Computed properties of CsRbNa2TiTe4 (P2)

This crystal was derived from Cs2Li2TiTe4 (C222; itself a constructed crystal) by replacing Li by Na, then replacing 50% of the Cs by Rb in an ordered pattern.

Method
Our DFT code relaxed the cell in r2SCAN, with our DFT code's soft PAW datasets, plane waves to 500 eV, Gaussian smearing of 0.02 eV. That geometry also served for the hybrid HSE06 (VASP). A copy was also relaxed with PBEsol (our DFT code) and the machine-learned potential PET-MAD-S 1.6+D3(BJ).

Computing times, on virtual CPUs of a shared AMD EPYC server
Method | k-points | One run
r2SCAN (our DFT code) | 4×4×4 | 2.5 min on 1 CPU
PBEsol (our DFT code) | 4×4×4 | 85 s on 1 CPU
r2SCAN+D3(BJ)-ATM (our DFT code) | 4×4×4 | 79 s on 1 CPU
v2-sregTM (VASP) | 4×4×4 | not given
HSE06 (VASP) | 2×2×2 | not given
HISS (our DFT code) | 2×2×2 | 70 s on 1 CPU
PET-MAD-S 1.6+D3(BJ) | n/a | under 1 s on 1 CPU
One run is the wall time to compute the 9-atom cell from scratch, at fixed geometry with those k-points, plus any analysis of its bands, orbitals and charges, which differs between methods.

Spin-orbit coupling is left out of the properties listed below, though the crystal holds Te.

Structure
{"space_group": "P2 (No. 3)", "abc_angstrom": [7.207, 7.136, 8.138], "angles": [90, 113.76, 90], "sites": [["Na", "1a", 0, 0.9885, 0], ["Na", "1c", 0.5, 0.4972, 0], ["Ti", "1c", 0.5, 0.997, 0], ["Te", "2e", 0.3877, 0.2036, 0.2117], ["Te", "2e", 0.1973, 0.79, 0.7828], ["Rb", "1d", 0.5, 0.7645, 0.5], ["Cs", "1b", 0, 0.2654, 0.5]]}

Rb has 4 Te at 3.76 to 3.80 Å.

Properties
Band gap (eV): r2SCAN gives 1.58, HSE06 gives 2.19, PBEsol gives 1.21
Formation energy (eV/atom): r2SCAN gives −1.129, PBEsol gives −0.884, PET-MAD-S 1.6+D3(BJ) gives −1.121
Volume per atom (Å³): r2SCAN gives 42.56, PBEsol gives 40.48, PET-MAD-S 1.6+D3(BJ) gives 39.77
Harmonic-mean hole mass (m_e): r2SCAN gives 0.96, PBEsol gives 0.82
Mean electronic permittivity: r2SCAN gives 4.07

In r2SCAN the valence edge is mainly Te p; the conduction edge is mainly Ti d.

Stability
At 0 K, r2SCAN finds a vibration that is very soft or unstable.